Relaxed structures: P3121 IrGe4(10-11) on Fm-3m ZrN(100)

1 cell of IrGe4(10-11) on 6 of ZrN(100), with [1-210] along [011]; the film is strained by +4.4% and +2.8% in the plane and −2.1% along its normal. The learned potential PET-MAD placed the film on the substrate, for up to three pairs of terminations. DFT then relaxed up to 6 Å on each side of the interface, with the rest of the substrate held and the rest of the film rigid, and the same atoms of each slab alone.

The strained slab of P3121 IrGe4(10-11) alone (36 Ge and 9 Ir atoms), relaxed in r2SCAN+rVV10:
45
Lattice="-6.4773 0 0 -3.2387 -9.716 0 0 0 25.6" pbc="T T F"
Ge -5.529 -7.522 6.847
Ge -7.615 -5.487 7.047
Ge -4.025 -4.075 7.243
Ge -2.082 -2.225 7.413
Ir -3.346 -6.442 7.84
Ir -3.13 -0.028 7.848
Ir -6.376 -3.408 7.896
Ge -5.454 -1.021 8.017
Ge -4.051 -8.906 8.582
Ge -7.74 -7.778 8.606
Ge -5.651 -5.725 8.817
Ge -1.364 -3.279 9.939
Ge -4.871 -3.174 9.945
Ge -2.938 -5.296 9.968
Ge -3.07 -1.231 9.959
Ge -5.655 -0.79 10.979
Ge -4.44 -8.518 11.136
Ge -7.401 -7.395 11.126
Ge -5.545 -5.563 11.424
Ir -6.402 -3.156 12.007
Ir -6.612 -9.679 12.08
Ir -3.167 -6.489 12.156
Ge -2.273 -4.126 12.666
Ge -1.222 -1.134 12.949
Ge -4.148 -2.273 13.006
Ge -8.878 -8.782 13.102
Ge -6.322 -8.412 14.248
Ge -4.643 -6.394 14.244
Ge -8.121 -6.416 14.273
Ge -6.246 -4.352 14.25
Ge -2.402 -3.881 15.333
Ge -4.479 -1.911 15.496
Ge -0.986 -0.762 15.538
Ge -8.849 -8.696 16.171
Ir -3.159 -6.227 16.303
Ir -6.467 -9.631 16.427
Ir -6.641 -3.11 16.439
Ge -5.471 -7.314 16.894
Ge -7.331 -5.483 17.129
Ge -4.383 -4.123 17.158
Ge -2.502 -2.168 17.588
Ge -6.428 -1.381 18.247
Ge -7.847 -9.349 18.63
Ge -3.162 -7.322 18.663
Ge -5.198 -9.335 18.752

The interface (36 Ge, 9 Ir, 36 N and 36 Zr atoms), relaxed in r2SCAN+rVV10:
117
Lattice="-6.4773 0 0 -3.2387 -9.716 0 0 0 40.32" pbc="T T F"
N -9.712 -9.715 7.383
N -6.473 -9.715 7.383
N -6.473 -6.476 7.383
N -3.234 -6.476 7.383
N -6.473 -3.237 7.383
N -3.234 -3.237 7.383
Zr -8.095 -8.096 7.586
Zr -4.856 -8.096 7.586
Zr -8.095 -4.857 7.586
Zr -4.856 -4.857 7.586
Zr -4.856 -1.619 7.586
Zr -1.618 -1.619 7.586
N -8.095 -8.097 9.738
N -4.856 -8.097 9.738
N -8.095 -4.859 9.738
N -4.856 -4.859 9.738
N -4.856 -1.62 9.738
N -1.617 -1.62 9.738
Zr -6.478 -6.479 9.77
Zr -3.239 -6.479 9.77
Zr -6.478 -3.24 9.77
Zr -3.239 -3.24 9.77
Zr -3.239 -0.001 9.77
Zr -0.001 -0.001 9.77
Zr -8.097 -8.097 12.047
Zr -4.858 -8.097 12.047
N -6.477 -6.477 12.047
N -3.239 -6.477 12.047
Zr -4.858 -4.858 12.047
Zr -1.619 -4.858 12.047
N -6.477 -3.239 12.047
N -3.239 -3.239 12.047
Zr -4.858 -1.619 12.047
Zr -1.619 -1.619 12.047
N -3.239 0 12.047
N 0 0 12.047
N -8.097 -8.097 14.337
N -4.858 -8.097 14.337
Zr -6.477 -6.477 14.337
Zr -3.239 -6.477 14.337
N -4.858 -4.858 14.337
N -1.619 -4.858 14.337
Zr -6.477 -3.239 14.337
Zr -3.239 -3.239 14.337
N -4.858 -1.619 14.337
N -1.619 -1.619 14.337
Zr -3.239 0 14.337
Zr 0 0 14.337
Zr -8.099 -8.095 16.628
Zr -4.86 -8.095 16.622
Zr -4.852 -4.853 16.622
Zr -1.62 -4.857 16.609
Zr -4.853 -1.621 16.625
Zr -1.629 -1.628 16.637
N -6.472 -6.478 16.695
N -3.242 -6.48 16.699
N -6.476 -3.233 16.702
N -3.243 -3.235 16.712
N -3.237 0 16.718
N -0.006 -0.003 16.71
N -8.115 -8.208 18.814
N -8.096 -4.876 18.767
N -4.856 -4.834 18.802
N -1.638 -1.529 18.833
N -4.85 -8.066 18.88
N -4.861 -1.618 18.872
Zr -6.466 -9.708 18.983
Zr -6.492 -6.457 19.016
Zr -3.239 -6.455 18.977
Zr -6.49 -3.267 18.988
Zr -6.471 -0.018 18.988
Zr -3.233 -3.262 19.072
Ge -7.998 -7.042 21.343
Ge -1.454 -3.053 21.394
Ge -6.366 -5.031 21.465
Ge -3.199 -5.042 21.477
Ge -4.14 -2.497 22.028
Ge -5.885 -9.16 22.093
Ge -6.315 -0.401 22.119
Ge -4.063 -7.343 22.962
Ir -4.837 -4.841 23.349
Ir -1.807 -1.674 23.345
Ir -8.139 -8.241 23.428
Ge -7.293 -5.791 23.952
Ge -6.063 -2.726 24.2
Ge -4.096 -0.805 24.205
Ge -2.624 -3.914 24.277
Ge -6.624 -8.169 25.497
Ge -3.122 -8.165 25.514
Ge -4.738 -6.077 25.53
Ge -1.507 -0.488 25.52
Ge -7.371 -5.721 26.672
Ge -2.953 -3.651 26.82
Ge -5.869 -2.508 26.764
Ge -3.993 -0.661 27.112
Ir -8.126 -8.018 27.617
Ir -5.097 -4.825 27.69
Ir -1.652 -1.635 27.766
Ge -3.994 -8.958 28.31
Ge -5.883 -7.108 28.642
Ge -2.924 -5.968 28.604
Ge -7.362 -3.967 28.808
Ge -7.933 -9.229 29.801
Ge -4.789 -3.543 29.806
Ge -6.58 -1.562 29.807
Ge -3.134 -1.542 29.807
Ge -4.159 -8.73 30.924
Ge -6.261 -6.72 31.164
Ge -2.547 -5.577 31.183
Ge -7.166 -3.744 31.709
Ir -1.635 -1.362 31.799
Ir -8.367 -8.049 31.893
Ir -4.864 -4.772 31.897
Ge -3.833 -2.556 32.367
Ge -5.78 -0.72 32.501
Ge -6.15 -9.03 32.677
Ge -4.048 -6.953 32.929

The strained slab of P3121 IrGe4(10-11) alone (36 Ge and 9 Ir atoms), relaxed in r2SCAN+rVV10:
45
Lattice="-6.4773 0 0 -3.2387 -9.716 0 0 0 25.6" pbc="T T F"
Ge -3.595 -5.13 6.845
Ge -8.061 -7.041 6.947
Ge -6.24 -5.061 6.953
Ge -1.648 -3.486 7.445
Ge -4.233 -2.5 8.102
Ge -5.755 -8.958 8.527
Ge -6.078 -0.625 8.46
Ge -3.89 -7.13 8.747
Ir -1.847 -1.624 9.148
Ir -8.092 -8.223 9.234
Ir -4.9 -4.811 9.156
Ge -7.283 -5.744 9.46
Ge -2.67 -3.975 10.093
Ge -6.178 -2.845 10.127
Ge -4.084 -0.836 10.296
Ge -6.524 -8.037 11.334
Ge -4.757 -6.055 11.349
Ge -3.059 -8.053 11.359
Ge -1.435 -0.363 11.372
Ge -7.341 -5.69 12.495
Ge -2.923 -3.62 12.643
Ge -5.839 -2.478 12.587
Ge -3.963 -0.631 12.935
Ir -8.096 -7.987 13.44
Ir -5.068 -4.795 13.513
Ir -1.622 -1.604 13.589
Ge -3.964 -8.927 14.133
Ge -2.894 -5.937 14.427
Ge -5.853 -7.077 14.465
Ge -7.333 -3.936 14.631
Ge -7.903 -9.198 15.624
Ge -4.76 -3.512 15.629
Ge -6.55 -1.531 15.63
Ge -3.104 -1.511 15.63
Ge -4.129 -8.699 16.746
Ge -6.231 -6.689 16.987
Ge -2.517 -5.546 17.006
Ge -7.137 -3.713 17.532
Ir -1.605 -1.331 17.622
Ir -8.337 -8.019 17.716
Ir -4.835 -4.742 17.72
Ge -3.803 -2.526 18.19
Ge -5.75 -0.69 18.324
Ge -6.12 -8.999 18.5
Ge -4.018 -6.922 18.752
